Relaxed crystal structures

Sr3B6O11F2 (P21), relaxed in r2SCAN:
{"group": "P2_1", "cell": {"a": 6.386, "b": 8.251, "c": 9.391, "beta": 101.55}, "sites": [["Sr", "2a", 0.0192, 0, 0.2369], ["Sr", "2a", 0.4354, 0.6391, 0.4683], ["Sr", "2a", 0.4536, 0.1555, 0.9474], ["B", "2a", 0.0094, 0.3154, 0.4439], ["B", "2a", 0.0698, 0.6382, 0.1436], ["B", "2a", 0.1044, 0.8607, 0.9369], ["B", "2a", 0.1078, 0.0988, 0.6272], ["B", "2a", 0.27, 0.3782, 0.2101], ["B", "2a", 0.3289, 0.8543, 0.7334], ["O", "2a", 0.0135, 0.1935, 0.7277], ["O", "2a", 0.0518, 0.4772, 0.4487], ["O", "2a", 0.0779, 0.0367, 0.9571], ["O", "2a", 0.0881, 0.292, 0.1628], ["O", "2a", 0.136, 0.7843, 0.079], ["O", "2a", 0.1622, 0.2111, 0.5148], ["O", "2a", 0.1809, 0.7518, 0.6281], ["O", "2a", 0.2726, 0.5435, 0.2003], ["O", "2a", 0.2959, 0.8265, 0.8785], ["O", "2a", 0.3075, 0.0237, 0.692], ["O", "2a", 0.4518, 0.295, 0.2727], ["F", "2a", 0.3357, 0.4404, 0.9021], ["F", "2a", 0.3722, 0.9209, 0.3884]]}
